Relaxed structures from a DFT study of F at the asymmetric 52.2° grain boundary (3 -4 0)/(2 -11 10) (Σ75) in CsCl-type RuAl

They can include metastable forms and reference structures, such as a clean host or a free molecule. Learned potentials proposed many of the starting structures, and made any amorphous part.

A form of the boundary (Al153F8Ru153), relaxed in r2SCAN:
314
Lattice="8.9491 0 0.0059 -2.983 14.9152 0.003 -0.9439 -7.8874 31.8212" pbc="T T T"
Ru -1.492 7.458 0
Ru 1.511 7.468 0.002
Al -0.018 5.37 0.385
Al 2.982 5.369 0.374
Al 5.977 5.371 0.386
Ru 1.486 3.27 0.688
Ru 4.469 3.276 0.678
Ru 7.455 3.273 0.675
Al -0.004 1.203 0.956
Al 2.988 1.204 0.956
Al 5.956 1.204 0.957
Ru -1.487 14.041 1.175
Ru 1.494 14.04 1.181
Ru 4.472 14.046 1.181
Al 0.009 11.943 1.403
Al 2.984 11.94 1.404
Al 5.968 11.943 1.395
Ru -1.48 9.843 1.675
Ru 1.49 9.84 1.683
Ru 4.479 9.844 1.672
Al 0.01 7.739 2.077
Al 2.982 7.742 2.073
Al 5.962 7.741 2.072
Ru 1.479 5.642 2.429
Ru 4.484 5.651 2.424
Ru 7.455 5.66 2.487
Al -0.042 3.577 2.804
Al 2.988 3.577 2.793
Al 5.969 3.581 2.781
Ru 1.491 1.513 3.075
Ru 4.471 1.511 3.109
Ru 7.437 1.503 3.083
Al 2.984 -0.553 3.323
Al 5.946 -0.553 3.313
Al 0.015 -0.548 3.308
Ru -1.487 12.278 3.468
Ru 1.485 12.261 3.493
Ru 4.488 12.27 3.475
Al 0 10.126 3.695
Al 2.981 10.135 3.678
Al 5.992 10.131 3.657
Ru 4.464 8.082 4.14
Ru -1.492 8.022 4.163
Ru 1.504 8.036 4.163
Al 3.013 5.933 4.416
Al 0.029 5.944 4.546
Al 5.934 5.979 4.538
Ru 1.441 3.861 4.892
Ru 4.497 3.856 4.913
Ru 7.376 3.869 4.997
Al -0.013 1.792 5.225
Al 2.977 1.785 5.263
Al 5.931 1.79 5.333
Ru 7.462 -0.261 5.428
Ru 1.501 -0.251 5.491
Ru 4.452 -0.295 5.513
Al -2.934 12.592 5.534
Al -0.045 12.563 5.544
Al 3.003 12.592 5.497
Ru -1.515 10.438 5.726
Ru 1.539 10.477 5.735
Ru 4.52 10.502 5.691
Al 5.912 8.34 6.136
Al 0.039 8.412 6.082
Al 3.018 8.446 6.266
Ru 1.843 6.267 6.59
Ru 4.403 6.28 6.612
Al 2.913 3.97 6.847
Al -0.044 3.94 6.921
Al 5.8 4.061 7.199
Al 0.02 0.03 7.532
Al 5.953 -0.003 7.525
Ru 1.488 2.073 7.615
Ru 7.409 2.05 7.595
Al 0.022 10.735 7.586
Ru 4.458 12.88 7.618
Al 2.957 -0.09 7.673
F -0.493 7.903 7.743
Ru 3.147 10.648 7.726
Al 5.939 10.663 7.731
Ru 1.557 12.666 7.656
Ru 4.398 2.05 7.799
Ru -1.526 12.719 7.785
F -0.233 5.401 7.931
F 6.116 8.722 8.072
Ru 3.828 5.015 8.829
Al 5.168 7.218 8.925
Ru 2.719 7.802 8.862
Al 1.292 5.671 8.963
F -2.081 6.768 9.282
Al 0.261 8.336 9.317
Ru 1.397 10.509 9.612
Ru 5.977 -2.323 9.676
Al 4.057 9.736 9.742
Ru 7.436 -0.207 9.756
Ru 5.443 11.886 9.789
Ru 3.442 -1.649 9.862
Al -0.001 1.923 9.886
Al -1.055 11.184 9.853
Al 0.978 -0.968 10.002
Ru 2.483 1.103 9.986
Ru 6.469 2.608 10.035
Al 4.944 0.477 10.053
Al 4.004 3.077 10.417
Ru 1.588 3.822 10.501
Al -0.899 4.55 10.771
Ru 5.459 5.21 10.864
Al 3.021 6.038 11.009
Ru 0.591 6.679 11.096
Al -1.907 7.351 11.156
Ru 4.578 8.019 11.334
Al 2.095 8.761 11.418
Ru -0.445 9.411 11.5
Al -2.928 10.136 11.613
Ru 3.488 10.963 11.728
Al 0.98 11.621 11.84
Ru 1.47 -2.61 11.936
Al 7.959 -1.846 11.971
Ru 5.486 -1.209 11.962
Al 2.977 -0.509 12.14
Ru 0.492 0.24 12.108
Al 6.961 0.894 12.179
Ru 4.514 1.526 12.358
Al 2.059 2.222 12.462
Ru -0.439 2.874 12.522
Al 6.045 3.569 12.682
Ru 3.569 4.287 12.772
Al 1.077 4.932 12.903
Ru -1.417 5.676 12.99
Al 5.049 6.343 13.189
Ru 2.545 7.071 13.287
Al 0.054 7.772 13.396
Ru -2.441 8.461 13.45
Al 4.03 9.174 13.593
Ru 1.552 9.881 13.66
Al -0.956 10.563 13.759
Ru 5.494 11.3 13.842
Al 5.981 -2.894 13.955
Ru 3.498 -2.212 14.038
Al 0.998 -1.478 14.129
Ru 7.464 -0.795 14.192
Al 4.981 -0.125 14.31
Ru 2.506 0.576 14.393
Al 0.026 1.254 14.49
Ru 6.496 1.934 14.583
Al 4.013 2.635 14.69
Ru 1.534 3.312 14.795
Al -0.944 4.002 14.874
Ru 5.532 4.678 15.03
Al 3.043 5.366 15.109
Ru 0.552 6.068 15.226
Al -1.931 6.766 15.319
Ru 4.527 7.46 15.442
Al 2.044 8.169 15.537
Ru -0.453 8.865 15.634
Al -2.941 9.558 15.722
Ru 3.522 10.283 15.83
Al 4.013 -3.938 15.912
Ru 1.521 -3.245 15.994
Al 7.984 -2.52 16.102
Ru 5.496 -1.827 16.19
Al 2.999 -1.13 16.287
Ru 0.516 -0.422 16.382
Al 6.975 0.272 16.505
Ru 4.491 0.97 16.598
Al 2 1.672 16.715
Ru -0.489 2.361 16.794
Al 5.987 3.036 16.95
Ru 3.509 3.726 17.03
Al 1.03 4.403 17.135
Ru -1.453 5.104 17.242
Al 5.017 5.784 17.334
Ru 2.537 6.462 17.431
Al 0.063 7.163 17.514
Ru -2.421 7.833 17.632
Al 4.045 8.516 17.695
Ru 1.545 9.25 17.787
Al -0.938 9.932 17.87
Ru -0.451 -4.261 17.982
Al 5.999 -3.524 18.065
Ru 3.491 -2.843 18.165
Al 1.013 -2.136 18.231
Ru 7.484 -1.423 18.374
Al 4.989 -0.734 18.428
Ru 2.498 -0.032 18.538
Al -0.006 0.695 18.635
Ru 6.46 1.362 18.834
Al 3.966 2.106 18.921
Ru 1.474 2.752 19.052
Al -1.002 3.469 19.143
Ru 5.482 4.165 19.303
Al 2.984 4.817 19.362
Ru 0.529 5.512 19.466
Al -1.918 6.144 19.646
Ru 4.551 6.798 19.717
Al 2.066 7.547 19.684
Ru -0.443 8.248 19.863
Al -2.916 8.885 19.854
Ru 3.573 9.649 19.888
Al 4.064 -4.583 19.984
Ru 1.555 -3.925 20.097
Al -0.978 -3.097 20.205
Ru 5.488 -2.373 20.325
Al 2.949 -1.723 20.406
Ru 0.465 -0.981 20.49
Al 6.95 -0.312 20.669
Ru 4.453 0.359 20.728
Al 2.022 1.001 20.816
Ru -0.416 1.828 20.96
Al 5.942 2.488 21.054
Ru 3.456 3.216 21.323
Al 1.039 3.961 21.408
Ru -1.426 4.431 21.789
Ru 2.56 5.936 21.838
Al 0.099 6.561 21.771
Al 4.065 8.006 21.823
Al 5.044 5.115 21.938
Ru -0.4 -4.848 22.036
Al 6.098 -4.146 21.972
Ru 1.601 8.687 21.962
Al 0.986 -2.697 22.083
Ru -2.393 7.245 22.069
Ru -0.934 9.361 22.148
Ru 3.646 -3.47 22.212
Al 4.782 -1.298 22.507
F -1.825 0.27 22.537
Al -0.125 -0.179 22.9
Al 3.751 1.368 22.861
Ru 2.324 -0.764 22.963
Ru 1.215 2.024 22.996
F -1.073 -1.683 23.753
F 5.276 1.638 23.894
Ru 6.569 -5.681 24.04
Ru 0.645 4.988 24.026
Al -0.896 -3.624 24.094
Ru 1.896 -3.61 24.098
F 5.536 -0.865 24.081
Ru 0.586 -5.842 24.206
Ru 3.486 -5.627 24.169
Al 5.021 -3.697 24.238
Ru -2.366 4.988 24.229
Ru 3.555 4.965 24.209
Al 2.086 7.129 24.152
Al -0.91 7.041 24.3
Al 5.023 7.009 24.292
Al -0.757 2.977 24.625
Al 5.087 3.098 24.903
Al 2.13 3.068 24.977
Ru 0.64 0.759 25.213
Ru 3.2 0.771 25.235
Al 2.025 -1.408 25.558
Al 5.005 -1.374 25.743
Al -0.869 -1.302 25.689
Ru 0.523 -3.463 26.133
Ru 3.504 -3.439 26.09
Ru 6.558 -3.4 26.098
Al -0.972 -5.553 26.285
Al 2.04 -5.554 26.327
Al 5.088 -5.525 26.28
Ru 0.591 7.333 26.311
Ru 3.542 7.289 26.333
Ru -2.419 7.299 26.396
Al -0.888 5.248 26.491
Al 5.056 5.246 26.599
Al 2.066 5.253 26.561
Ru -2.333 3.17 26.828
Ru 0.546 3.183 26.912
Ru 3.602 3.177 26.933
Al -0.891 1.06 27.287
Al 5.014 1.095 27.278
Al 2.03 1.106 27.408
Ru 0.579 -1.043 27.684
Ru 3.539 -0.998 27.662
Ru 6.535 -0.983 27.662
Al 2.062 -3.097 28.146
Al 5.043 -3.088 28.129
Al -0.949 -3.093 28.168
Ru 0.555 -5.231 28.349
Ru 3.558 -5.223 28.331
Ru 6.53 -5.239 28.356
Al -0.903 7.591 28.512
Al 2.059 7.592 28.501
Al 5.028 7.586 28.517
Ru -2.394 5.535 28.742
Ru 0.572 5.527 28.715
Ru 3.552 5.525 28.749
Al -0.926 3.457 29.043
Al 2.056 3.461 29.031
Al 5.086 3.461 29.02
Ru -2.412 1.378 29.338
Ru 0.559 1.387 29.4
Ru 3.564 1.396 29.396
Al 5.033 -0.701 29.748
Al -0.919 -0.703 29.753
Al 2.061 -0.703 29.752
Ru 3.553 -2.802 30.142
Ru 6.523 -2.805 30.149
Ru 0.564 -2.805 30.153
Al -0.924 -4.905 30.429
Al 2.059 -4.902 30.42
Al 5.034 -4.904 30.422
Ru 0.571 -7.008 30.643
Ru 3.549 -7.001 30.643
Ru 6.53 -7.003 30.649
Al -0.913 5.834 30.868
Al 2.055 5.835 30.868
Al 5.047 5.836 30.869
Ru -2.412 3.766 31.15
Ru 0.574 3.762 31.146
Ru 3.557 3.768 31.137
Al -0.934 1.668 31.439
Al 5.061 1.668 31.44
Al 2.061 1.669 31.451
Ru 3.532 -0.429 31.823

A form of the boundary (Al151F8Ru151), relaxed in r2SCAN:
310
Lattice="8.9491 0 0.0005 -2.983 14.9152 -0.0157 3.8903 -1.2721 31.7424" pbc="T T T"
Ru 4.48 7.422 -0.002
Ru 1.488 7.46 0
Ru 7.458 7.458 0
Al -0.004 5.371 0.323
Al 2.982 5.371 0.321
Al 5.975 5.367 0.332
Ru 1.487 3.289 0.69
Ru 4.478 3.29 0.692
Ru 7.462 3.282 0.699
Al -0.001 1.206 0.963
Al 2.976 1.216 0.964
Al 5.973 1.21 0.973
Ru -1.485 14.02 1.149
Ru 1.477 14.022 1.139
Ru 4.475 14.02 1.146
Al -0.02 11.914 1.378
Al 2.983 11.919 1.368
Al 5.976 11.917 1.383
Ru -1.494 9.837 1.767
Ru 1.489 9.845 1.757
Ru 4.477 9.842 1.766
Al -0.003 7.738 2.06
Al 2.984 7.74 2.056
Al 5.975 7.731 2.056
Ru 4.473 5.649 2.417
Ru 7.468 5.648 2.431
Ru 1.49 5.654 2.412
Al 0.006 3.598 2.84
Al 2.975 3.593 2.819
Al 5.97 3.599 2.828
Ru 1.485 1.512 3.072
Ru 4.473 1.513 3.067
Ru 7.46 1.5 3.097
Al -0.009 14.341 3.233
Al 2.96 14.332 3.187
Al 5.984 14.333 3.206
Ru 1.477 12.223 3.421
Ru 4.478 12.224 3.442
Ru -1.507 12.224 3.488
Al 3.009 10.144 3.87
Al 5.971 10.136 3.871
Al -0.025 10.179 3.869
Ru 4.49 8.023 4.132
Ru 1.499 8.057 4.144
Ru 7.458 8.021 4.156
Al 5.963 5.927 4.473
Al 0.023 5.963 4.484
Al 2.971 5.96 4.453
Ru 4.451 3.93 4.99
Ru 7.458 3.923 4.992
Ru 1.512 3.953 5.025
Al 2.954 1.822 5.194
Al 5.976 1.886 5.228
Al 8.981 1.852 5.241
Al 2.948 12.563 5.33
Ru 4.446 14.67 5.331
Ru 4.528 -0.209 5.374
Al 0.043 12.576 5.396
Al 5.901 12.576 5.419
Ru -1.544 14.627 5.377
Ru 1.533 10.583 5.901
Al -0.013 8.598 5.993
Al 5.991 8.195 6.131
Al 3.004 8.356 6.073
Ru 4.583 10.394 6.09
Ru 7.292 10.464 6.173
Al 3.016 3.974 7.14
Al 0.061 4.141 7.078
Al 5.865 4.104 7.088
F 3.157 6.804 7.13
Al 2.952 -0.074 7.32
Ru 4.519 1.986 7.423
Ru -1.436 12.593 7.388
Ru 4.249 12.58 7.371
Ru 8.766 -0.236 7.524
Ru 6.129 -0.013 7.506
Ru 1.459 2.006 7.455
Ru 7.502 2.18 7.496
F 0.396 7.773 7.494
Ru 1.499 12.797 7.47
F 8.313 5.705 7.648
F 2.322 9.036 7.697
Al 4.593 6.458 8.239
Ru 5.941 8.506 8.516
Al 8.071 7.256 8.593
Al 7.669 10.332 8.91
Al 3.556 9.024 8.958
Ru 5.058 11.001 9.036
Al 2.564 11.614 9.357
Ru 0.04 12.447 9.403
Ru 4.82 4.352 9.524
Al 6.388 13.104 9.534
Ru 1.899 0.243 9.566
Ru 5.939 1.575 9.649
Ru 3.939 13.762 9.595
Al 1.462 14.51 9.647
Al 8.421 0.988 9.712
Ru 0.862 3.144 9.744
Al 3.349 2.294 9.751
Al 7.329 3.678 9.913
Al 2.469 5.146 10.227
Ru 8.917 5.716 10.42
Al 6.353 6.494 10.469
Ru 3.939 7.19 10.539
Al 1.445 7.873 10.743
Ru 7.935 8.539 10.733
Al 5.475 9.271 11.008
Ru 2.98 9.961 11.097
Al 0.487 10.613 11.131
Ru 6.975 11.351 11.238
Al 4.493 12.021 11.428
Ru 1.964 12.768 11.478
Al -0.559 13.515 11.622
Ru 5.894 14.203 11.663
Al 6.374 0.001 11.778
Ru 3.896 0.695 11.78
Al 1.413 1.393 11.821
Ru 7.88 2.07 11.92
Al 5.397 2.756 11.974
Ru 2.919 3.43 12.04
Al 9.401 4.094 12.296
Ru 6.898 4.81 12.263
Al 4.423 5.479 12.4
Ru 1.953 6.185 12.553
Al 8.415 6.901 12.691
Ru 5.926 7.566 12.807
Al 3.446 8.255 12.919
Ru 0.969 8.981 13.003
Al 7.444 9.652 13.094
Ru 4.963 10.361 13.267
Al 2.459 11.071 13.359
Ru -0.028 11.763 13.413
Al 6.44 12.468 13.509
Ru 3.944 13.173 13.632
Al 1.443 13.886 13.709
Ru 1.934 -0.317 13.814
Al 8.387 0.375 13.884
Ru 5.904 1.074 13.971
Al 3.423 1.775 14.05
Ru 9.896 2.43 14.15
Al 7.406 3.151 14.222
Ru 4.922 3.832 14.292
Al 2.443 4.512 14.42
Ru 8.899 5.22 14.562
Al 6.42 5.898 14.648
Ru 3.939 6.598 14.758
Al 1.452 7.292 14.862
Ru 7.913 7.992 15.003
Al 5.432 8.676 15.123
Ru 2.951 9.376 15.215
Al 0.464 10.076 15.301
Ru 6.927 10.764 15.401
Al 4.445 11.458 15.514
Ru 1.955 12.165 15.605
Al -0.531 12.856 15.664
Ru 5.931 13.559 15.779
Al 3.438 14.263 15.855
Ru 3.927 0.051 15.962
Al 10.389 0.754 16.077
Ru 7.903 1.445 16.135
Al 5.413 2.152 16.226
Ru 2.932 2.846 16.34
Al 9.394 3.534 16.44
Ru 6.908 4.234 16.526
Al 4.427 4.934 16.618
Ru 1.946 5.618 16.738
Al 8.406 6.319 16.879
Ru 5.919 7.012 16.983
Al 3.438 7.712 17.093
Ru 0.959 8.391 17.178
Al 7.415 9.098 17.321
Ru 4.936 9.778 17.449
Al 2.452 10.459 17.519
Ru -0.038 11.18 17.591
Al 6.435 11.835 17.69
Ru 3.954 12.536 17.77
Al 1.471 13.235 17.857
Ru 7.924 13.927 17.927
Al 8.416 -0.276 18.032
Ru 5.914 0.438 18.109
Al 3.419 1.142 18.232
Ru 9.886 1.847 18.328
Al 7.399 2.539 18.382
Ru 4.896 3.249 18.474
Al 2.414 3.958 18.647
Ru 8.889 4.629 18.738
Al 6.412 5.355 18.822
Ru 3.932 6.044 18.934
Al 1.443 6.709 19.049
Ru 7.905 7.425 19.188
Al 5.435 8.131 19.341
Al 0.457 9.516 19.444
Ru 2.961 8.8 19.478
Ru 6.939 10.18 19.7
Al 4.461 10.854 19.767
Ru 1.979 11.54 19.821
Al 8.445 12.217 19.92
Ru 5.962 12.916 19.961
Al 3.484 13.609 19.963
Ru 3.964 -0.593 20.078
Al 10.417 0.095 20.119
Ru 7.894 0.843 20.263
Al 5.365 1.589 20.313
Ru 2.883 2.259 20.503
Al 9.371 2.998 20.61
Ru 6.878 3.649 20.643
Al 4.383 4.339 20.733
Ru 1.923 5.071 21.008
Al 8.413 5.738 20.998
Ru 5.919 6.42 21.202
Al 3.505 7.116 21.272
Ru 0.941 7.894 21.321
Al 7.389 8.464 21.514
Al 2.529 9.932 21.828
Ru 8.996 10.466 21.997
Al 6.509 11.316 21.99
Al 1.437 12.622 22.028
Ru 5.919 -0.152 22.146
Ru 3.919 12.035 22.092
Al 5.413 14.015 22.078
Al 3.47 0.506 22.207
Ru 5.038 9.258 22.217
Ru 7.959 13.367 22.175
Ru 9.818 1.163 22.337
Al 7.294 1.997 22.384
Ru 4.801 2.609 22.704
Al 2.189 3.278 22.831
Al 6.302 4.586 22.783
Al 1.787 6.354 23.148
Ru 3.917 5.104 23.225
Al 5.265 7.153 23.502
F 7.536 4.574 24.044
F 1.545 7.905 24.093
F 9.462 5.837 24.247
Ru 2.356 11.43 24.244
Ru 3.73 13.623 24.235
Ru 1.092 13.846 24.217
Ru 8.359 0.813 24.271
Ru 5.339 11.624 24.318
Ru 8.399 11.604 24.286
Ru 5.609 1.03 24.37
Ru 11.294 1.017 24.353
Al 6.906 13.684 24.421
F 6.701 6.806 24.611
Al 6.842 9.636 24.6
Al 3.993 9.507 24.653
Al 9.797 9.469 24.663
Ru 2.566 3.146 25.568
Al 3.867 5.415 25.61
Ru 5.275 3.216 25.651
Al 9.871 5.012 25.747
Al 6.854 5.254 25.668
Ru 8.325 3.027 25.839
Al 3.957 1.034 26.322
Al 9.815 1.034 26.344
Ru 5.412 -1.06 26.41
Ru 11.402 -1.017 26.364
Al 6.911 1.047 26.411
Ru 5.33 13.819 26.367
Al 3.883 11.724 26.513
Al 0.877 11.758 26.499
Al 6.904 11.788 26.546
Ru 2.401 9.687 26.749
Ru 8.346 9.657 26.716
Ru 5.407 9.68 26.751
Al 6.887 7.65 27.288
Al 9.836 7.648 27.257
Al 3.895 7.683 27.268
Ru 2.4 5.589 27.585
Ru 5.368 5.587 27.609
Ru 8.359 5.553 27.597
Al 9.883 3.431 27.872
Al 3.887 3.474 27.869
Al 6.85 3.466 27.871
Ru 5.38 1.386 28.299
Ru 8.381 1.388 28.319
Ru 11.366 1.386 28.253
Al 3.874 -0.723 28.535
Al 9.867 -0.73 28.508
Al 6.899 -0.722 28.554
Ru 2.399 12.11 28.644
Ru 5.385 12.098 28.674
Ru 8.373 12.098 28.668
Al 3.888 10.011 28.913
Al 6.883 10.017 28.922
Al 9.852 10.012 28.901
Ru 2.39 7.963 29.31
Ru 5.386 7.961 29.324
Ru 8.368 7.956 29.329
Al 3.883 5.879 29.685
Al 6.874 5.87 29.685
Al 9.862 5.872 29.681
Ru 5.381 3.768 29.975
Ru 8.369 3.765 29.984
Ru 11.352 3.773 29.974
Al 3.882 1.693 30.357
Al 6.875 1.692 30.373
Al 9.878 1.696 30.363
Ru 5.383 -0.41 30.594
Ru 8.381 -0.412 30.602
Ru 11.343 -0.41 30.591
Al 3.885 12.4 30.768
Al 6.882 12.394 30.777
Al 9.859 12.405 30.778
Ru 2.396 10.329 31.042
Ru 5.38 10.32 31.049
Ru 8.371 10.321 31.051
Al 3.884 8.243 31.409
Al 6.876 8.239 31.42
Al 9.863 8.24 31.417
